Relaxed point defects in MgC5N2Be12 (P-3m1)

Each is one defect in a periodic cell, named by the atoms that it adds and removes. Nearby atoms may have rearranged, and its site needn't be the most stable one. Unless it was free, the lattice is the bulk crystal's, which may come from another functional.

One interstitial H atom (Be324C135HMg27N54, atomic moments summing to 0.6 μB), loosely relaxed in r2SCAN+rVV10:
541
Lattice="9.0731 0 0 4.5365 7.8575 0 0 0 52.5195" pbc="T T T"
C 0 0 0
C 3.024 0 0
C 6.049 0 0
C 1.512 2.619 0
C 4.537 2.619 0
C 7.561 2.619 0
C 3.024 5.239 0
C 6.049 5.239 0
C 9.073 5.239 0
Be 3.025 1.747 0.623
Be 6.049 1.747 0.623
Be 9.074 1.747 0.623
Be 4.537 4.366 0.623
Be 7.562 4.366 0.623
Be 10.586 4.366 0.623
Be 6.049 6.985 0.623
Be 9.074 6.985 0.623
Be 12.098 6.985 0.623
Be -0.001 0 1.878
Be 3.024 0 1.878
Be 6.048 0 1.878
Be 1.512 2.619 1.878
Be 4.536 2.619 1.878
Be 7.56 2.619 1.878
Be 3.024 5.238 1.878
Be 6.048 5.238 1.878
Be 9.072 5.238 1.878
C 3.024 1.746 2.5
C 6.049 1.746 2.5
C 9.073 1.746 2.5
C 4.536 4.365 2.5
C 7.561 4.365 2.5
C 10.585 4.365 2.5
C 6.049 6.985 2.5
C 9.073 6.985 2.5
C 12.097 6.985 2.5
Be 1.513 0.874 3.124
Be 4.537 0.874 3.124
Be 7.561 0.874 3.124
Be 3.025 3.493 3.124
Be 6.049 3.493 3.124
Be 9.074 3.493 3.124
Be 4.537 6.112 3.124
Be 7.561 6.112 3.124
Be 10.586 6.112 3.124
Be 3.024 1.746 4.378
Be 6.048 1.746 4.378
Be 9.072 1.746 4.378
Be 4.536 4.365 4.378
Be 7.56 4.365 4.378
Be 10.584 4.365 4.378
Be 6.048 6.984 4.378
Be 9.072 6.984 4.378
Be 12.097 6.984 4.378
C 1.512 0.873 5.001
C 4.536 0.873 5.001
C 7.561 0.873 5.001
C 3.024 3.492 5.001
C 6.049 3.492 5.001
C 9.073 3.492 5.001
C 4.536 6.111 5.001
C 7.561 6.111 5.001
C 10.585 6.111 5.001
Be 0.001 0.001 5.625
Be 3.025 0.001 5.625
Be 6.049 0.001 5.625
Be 1.513 2.62 5.625
Be 4.537 2.62 5.625
Be 7.561 2.62 5.625
Be 3.025 5.239 5.625
Be 6.049 5.239 5.625
Be 9.074 5.239 5.625
Be 1.512 0.873 6.879
Be 4.536 0.873 6.879
Be 7.56 0.873 6.879
Be 3.024 3.492 6.879
Be 6.048 3.492 6.879
Be 9.072 3.492 6.879
Be 4.536 6.111 6.879
Be 7.56 6.111 6.879
Be 10.585 6.111 6.879
C 0 0 7.502
C 3.024 0 7.502
C 6.049 0 7.502
C 1.512 2.619 7.502
C 4.536 2.619 7.502
C 7.561 2.619 7.502
C 3.024 5.238 7.502
C 6.049 5.238 7.502
C 9.073 5.238 7.502
Be 3.025 1.747 8.126
Be 6.049 1.747 8.126
Be 9.074 1.747 8.126
Be 4.537 4.366 8.126
Be 7.561 4.366 8.126
Be 10.586 4.366 8.126
Be 6.049 6.985 8.126
Be 9.074 6.985 8.126
Be 12.098 6.985 8.126
Be -0.001 0 9.381
Be 3.024 0 9.381
Be 6.048 0 9.381
Be 1.512 2.619 9.381
Be 4.536 2.619 9.381
Be 7.56 2.619 9.381
Be 3.024 5.238 9.381
Be 6.048 5.238 9.381
Be 9.072 5.238 9.381
C 3.024 1.746 10.004
C 6.049 1.746 10.004
C 9.073 1.746 10.004
C 4.536 4.365 10.004
C 7.561 4.365 10.004
C 10.585 4.365 10.004
C 6.049 6.985 10.004
C 9.073 6.985 10.004
C 12.097 6.985 10.004
Be 1.513 0.874 10.627
Be 4.537 0.874 10.627
Be 7.562 0.874 10.627
Be 3.025 3.493 10.628
Be 6.049 3.493 10.628
Be 9.074 3.493 10.627
Be 4.537 6.112 10.627
Be 7.562 6.112 10.628
Be 10.586 6.112 10.628
Be 3.024 1.746 11.882
Be 6.048 1.746 11.882
Be 9.073 1.746 11.882
Be 4.536 4.365 11.882
Be 7.56 4.365 11.882
Be 10.585 4.365 11.882
Be 6.048 6.984 11.882
Be 9.073 6.984 11.882
Be 12.097 6.984 11.882
C 1.512 0.873 12.506
C 4.537 0.873 12.506
C 7.561 0.873 12.506
C 3.024 3.493 12.506
C 6.049 3.492 12.506
C 9.073 3.493 12.506
C 4.537 6.112 12.506
C 7.561 6.112 12.506
C 10.585 6.112 12.506
Be 0.001 0.001 13.128
Be 3.025 0.001 13.129
Be 6.05 0.001 13.129
Be 1.513 2.62 13.129
Be 4.537 2.62 13.129
Be 7.562 2.62 13.129
Be 3.025 5.239 13.129
Be 6.05 5.239 13.129
Be 9.074 5.239 13.129
Be 1.512 0.873 14.384
Be 4.536 0.873 14.384
Be 7.561 0.873 14.384
Be 3.024 3.492 14.384
Be 6.048 3.492 14.384
Be 9.073 3.492 14.384
Be 4.536 6.111 14.384
Be 7.561 6.111 14.384
Be 10.585 6.111 14.384
C 0.001 0.001 15.006
C 3.025 0.001 15.007
C 6.049 0.001 15.007
C 1.513 2.62 15.007
C 4.537 2.62 15.007
C 7.561 2.62 15.007
C 3.025 5.239 15.007
C 6.049 5.239 15.007
C 9.074 5.239 15.007
Be 3.026 1.747 15.629
Be 6.05 1.747 15.629
Be 9.074 1.747 15.629
Be 4.538 4.366 15.629
Be 7.562 4.366 15.629
Be 10.587 4.366 15.629
Be 6.05 6.986 15.629
Be 9.075 6.986 15.629
Be 12.099 6.986 15.629
Be 0 0 16.884
Be 3.024 0 16.884
Be 6.049 0 16.884
Be 1.513 2.619 16.884
Be 4.537 2.619 16.884
Be 7.561 2.619 16.884
Be 3.025 5.238 16.884
Be 6.048 5.238 16.884
Be 9.073 5.238 16.883
C 3.026 1.748 17.508
C 6.05 1.748 17.509
C 9.075 1.748 17.508
C 4.538 4.367 17.509
C 7.562 4.367 17.507
C 10.587 4.367 17.506
C 6.05 6.986 17.508
C 9.075 6.986 17.507
C 12.099 6.986 17.508
Be 1.515 0.875 18.127
Be 4.539 0.876 18.127
Be 7.564 0.875 18.127
Be 3.027 3.494 18.127
Be 6.051 3.494 18.127
Be 9.076 3.495 18.126
Be 4.539 6.114 18.127
Be 7.564 6.114 18.126
Be 10.587 6.113 18.126
Be 3.021 1.744 19.392
Be 6.049 1.743 19.392
Be 9.072 1.749 19.391
Be 4.535 4.366 19.392
Be 7.56 4.365 19.389
Be 10.584 4.364 19.389
Be 6.051 6.982 19.391
Be 9.072 6.984 19.389
Be 12.093 6.982 19.391
N 1.516 0.878 19.878
N 4.542 0.879 19.879
N 7.568 0.878 19.878
N 3.031 3.497 19.878
N 6.054 3.497 19.878
N 9.079 3.5 19.875
N 4.543 6.118 19.878
N 7.569 6.115 19.875
N 10.588 6.115 19.876
Mg 0.001 0.001 21.256
Mg 6.047 -0.001 21.26
Mg 4.537 2.62 21.263
Mg 7.561 2.623 21.26
Mg 10.586 2.621 21.26
Mg 3.023 5.238 21.26
Mg 6.051 5.237 21.259
Mg 9.073 5.239 21.256
Mg 7.562 7.856 21.26
N 3.024 1.745 22.648
N 6.04 1.744 22.648
N 9.069 1.777 22.63
N 4.532 4.357 22.648
N 7.557 4.362 22.648
N 10.58 4.362 22.647
N 6.074 6.963 22.631
N 9.069 6.979 22.647
N 12.065 6.965 22.631
Be 1.527 0.882 23.132
Be 4.539 0.875 23.131
Be 7.551 0.885 23.131
Be 3.027 3.495 23.131
Be 6.053 3.495 23.132
Be 9.076 3.509 23.125
Be 4.539 6.099 23.131
Be 7.576 6.108 23.126
Be 10.576 6.107 23.125
H 0 0 23.763
Be 6.036 1.75 24.404
Be 3.032 1.75 24.405
Be 9.07 1.761 24.397
Be 4.534 4.351 24.405
Be 7.557 4.363 24.398
Be 10.584 4.363 24.398
Be 6.06 6.974 24.398
Be 9.071 6.984 24.398
Be 12.081 6.975 24.396
N 1.543 0.893 24.896
N 4.542 0.88 24.881
N 7.539 0.894 24.897
N 3.031 3.496 24.881
N 6.053 3.496 24.881
N 9.078 3.502 24.881
N 4.542 6.083 24.896
N 7.571 6.114 24.882
N 10.585 6.113 24.88
Mg 0.001 0 26.268
Mg 3.026 0.003 26.262
Mg 6.047 0.003 26.261
Mg 1.515 2.62 26.261
Mg 4.536 2.619 26.268
Mg 7.559 2.62 26.263
Mg 3.026 5.236 26.262
Mg 6.047 5.236 26.262
Mg 9.074 5.238 26.259
N 3.021 1.744 27.649
N 6.042 1.743 27.65
N 9.069 1.741 27.647
N 7.556 4.362 27.644
N 10.581 4.361 27.645
N 6.044 6.98 27.647
N 9.069 6.98 27.645
N 12.094 6.982 27.647
N 4.532 4.359 27.65
Be 1.518 0.877 28.128
Be 4.539 0.876 28.131
Be 7.561 0.877 28.128
Be 3.028 3.495 28.131
Be 6.051 3.494 28.131
Be 9.076 3.494 28.126
Be 4.539 6.111 28.128
Be 7.563 6.115 28.126
Be 10.589 6.115 28.126
Be 3.022 1.744 29.395
Be 6.045 1.744 29.395
Be 9.07 1.744 29.394
Be 4.533 4.362 29.395
Be 7.559 4.363 29.392
Be 10.582 4.364 29.393
Be 6.046 6.982 29.394
Be 9.07 6.981 29.393
Be 12.095 6.982 29.394
N 1.517 0.877 29.876
N 4.541 0.875 29.877
N 7.565 0.877 29.876
N 3.027 3.497 29.878
N 6.055 3.498 29.876
N 9.078 3.497 29.873
N 4.542 6.116 29.875
N 7.566 6.115 29.874
N 10.589 6.116 29.874
Mg 0 0 31.26
Mg 6.048 0 31.261
Mg 4.537 2.619 31.259
Mg 7.56 2.62 31.26
Mg 10.584 2.62 31.261
Mg 3.024 5.238 31.26
Mg 6.049 5.238 31.261
Mg 9.073 5.238 31.26
Mg 7.561 7.857 31.26
N 3.02 1.741 32.64
N 6.043 1.742 32.641
N 9.067 1.741 32.64
N 4.53 4.36 32.641
N 7.557 4.361 32.64
N 10.579 4.362 32.641
N 6.043 6.981 32.64
N 9.067 6.978 32.641
N 12.093 6.98 32.64
Be 1.514 0.875 33.128
Be 4.538 0.873 33.128
Be 7.561 0.874 33.128
Be 3.024 3.494 33.128
Be 6.051 3.495 33.128
Be 9.075 3.493 33.128
Be 4.538 6.112 33.128
Be 7.561 6.113 33.128
Be 10.587 6.114 33.128
Be 3.022 1.744 34.39
Be 6.046 1.744 34.391
Be 9.071 1.744 34.391
Be 4.534 4.364 34.391
Be 7.559 4.364 34.391
Be 10.583 4.364 34.391
Be 6.046 6.983 34.39
Be 9.071 6.983 34.391
Be 12.095 6.983 34.39
C 1.511 0.872 35.01
C 4.535 0.872 35.01
C 7.559 0.872 35.011
C 3.023 3.491 35.01
C 6.047 3.491 35.01
C 9.071 3.491 35.01
C 4.535 6.11 35.01
C 7.559 6.11 35.01
C 10.584 6.11 35.01
Be 0 0 35.634
Be 3.024 0 35.634
Be 6.049 0 35.634
Be 1.512 2.619 35.634
Be 4.537 2.62 35.634
Be 7.561 2.62 35.634
Be 3.024 5.239 35.634
Be 6.049 5.239 35.634
Be 9.073 5.239 35.634
Be 1.511 0.872 36.888
Be 4.535 0.872 36.888
Be 7.56 0.872 36.888
Be 3.023 3.491 36.888
Be 6.048 3.491 36.888
Be 9.072 3.491 36.888
Be 4.535 6.111 36.888
Be 7.56 6.111 36.888
Be 10.584 6.111 36.888
C 0 0 37.511
C 3.024 0 37.511
C 6.048 0 37.511
C 1.512 2.619 37.511
C 4.536 2.619 37.511
C 7.561 2.619 37.511
C 3.024 5.238 37.511
C 6.048 5.238 37.511
C 9.073 5.238 37.511
Be 3.025 1.747 38.134
Be 6.049 1.747 38.134
Be 9.074 1.747 38.134
Be 4.537 4.366 38.134
Be 7.561 4.366 38.134
Be 10.586 4.366 38.134
Be 6.049 6.985 38.134
Be 9.074 6.985 38.134
Be 12.098 6.985 38.134
Be -0.001 0 39.389
Be 3.024 0 39.389
Be 6.048 0 39.389
Be 1.512 2.619 39.389
Be 4.536 2.619 39.389
Be 7.56 2.619 39.389
Be 3.024 5.238 39.389
Be 6.048 5.238 39.389
Be 9.072 5.238 39.389
C 3.024 1.746 40.012
C 6.049 1.746 40.012
C 9.073 1.746 40.012
C 4.537 4.366 40.012
C 7.561 4.366 40.012
C 10.585 4.366 40.012
C 6.049 6.985 40.012
C 9.073 6.985 40.012
C 12.097 6.985 40.012
Be 1.513 0.874 40.635
Be 4.537 0.874 40.635
Be 7.562 0.874 40.635
Be 3.025 3.493 40.635
Be 6.049 3.493 40.635
Be 9.074 3.493 40.635
Be 4.537 6.112 40.635
Be 7.562 6.112 40.635
Be 10.586 6.112 40.635
Be 3.024 1.746 41.89
Be 6.048 1.746 41.89
Be 9.073 1.746 41.89
Be 4.536 4.365 41.89
Be 7.56 4.365 41.89
Be 10.585 4.365 41.89
Be 6.048 6.984 41.89
Be 9.073 6.984 41.89
Be 12.097 6.984 41.89
C 1.512 0.873 42.514
C 4.537 0.873 42.514
C 7.561 0.873 42.514
C 3.024 3.493 42.514
C 6.049 3.493 42.514
C 9.073 3.493 42.514
C 4.537 6.112 42.514
C 7.561 6.112 42.514
C 10.585 6.112 42.514
Be 0.001 0.001 43.137
Be 3.025 0.001 43.137
Be 6.049 0.001 43.137
Be 1.513 2.62 43.137
Be 4.537 2.62 43.137
Be 7.562 2.62 43.137
Be 3.025 5.239 43.137
Be 6.049 5.239 43.137
Be 9.074 5.239 43.137
Be 1.512 0.873 44.393
Be 4.536 0.873 44.393
Be 7.561 0.873 44.393
Be 3.024 3.492 44.393
Be 6.048 3.492 44.393
Be 9.073 3.492 44.393
Be 4.536 6.111 44.393
Be 7.561 6.111 44.393
Be 10.585 6.111 44.393
C 0 0 45.016
C 3.025 0 45.016
C 6.049 0 45.016
C 1.512 2.62 45.016
C 4.537 2.62 45.016
C 7.561 2.62 45.016
C 3.025 5.239 45.016
C 6.049 5.239 45.016
C 9.073 5.239 45.016
Be 3.025 1.747 45.639
Be 6.05 1.747 45.639
Be 9.074 1.747 45.639
Be 4.537 4.366 45.639
Be 7.562 4.366 45.639
Be 10.586 4.366 45.639
Be 6.05 6.985 45.639
Be 9.074 6.985 45.639
Be 12.098 6.985 45.639
Be 0 0 46.895
Be 3.024 0 46.895
Be 6.048 0 46.895
Be 1.512 2.619 46.895
Be 4.536 2.619 46.895
Be 7.561 2.619 46.895
Be 3.024 5.238 46.895
Be 6.048 5.238 46.895
Be 9.073 5.238 46.895
C 3.025 1.747 47.518
C 6.049 1.747 47.518
C 9.073 1.747 47.518
C 4.537 4.366 47.518
C 7.561 4.366 47.518
C 10.585 4.366 47.518
C 6.049 6.985 47.518
C 9.073 6.985 47.518
C 12.098 6.985 47.518
Be 1.513 0.874 48.141
Be 4.537 0.874 48.141
Be 7.562 0.874 48.141
Be 3.025 3.493 48.141
Be 6.049 3.493 48.141
Be 9.074 3.493 48.141
Be 4.537 6.112 48.141
Be 7.562 6.112 48.141
Be 10.586 6.112 48.141
Be 3.024 1.746 49.396
Be 6.048 1.746 49.396
Be 9.073 1.746 49.396
Be 4.536 4.365 49.396
Be 7.56 4.365 49.396
Be 10.585 4.365 49.396
Be 6.048 6.984 49.396
Be 9.073 6.984 49.396
Be 12.097 6.984 49.396
C 1.512 0.873 50.019
C 4.537 0.873 50.019
C 7.561 0.873 50.019
C 3.024 3.493 50.019
C 6.049 3.493 50.019
C 9.073 3.493 50.019
C 4.537 6.112 50.019
C 7.561 6.112 50.019
C 10.585 6.112 50.019
Be 0.001 0.001 50.642
Be 3.025 0.001 50.642
Be 6.049 0.001 50.642
Be 1.513 2.62 50.642
Be 4.537 2.62 50.642
Be 7.562 2.62 50.642
Be 3.025 5.239 50.642
Be 6.049 5.239 50.642
Be 9.074 5.239 50.642
Be 1.512 0.873 51.897
Be 4.536 0.873 51.897
Be 7.56 0.873 51.897
Be 3.024 3.492 51.897
Be 6.048 3.492 51.897
Be 9.073 3.492 51.897
Be 4.536 6.111 51.897
Be 7.56 6.111 51.897
Be 10.585 6.111 51.897
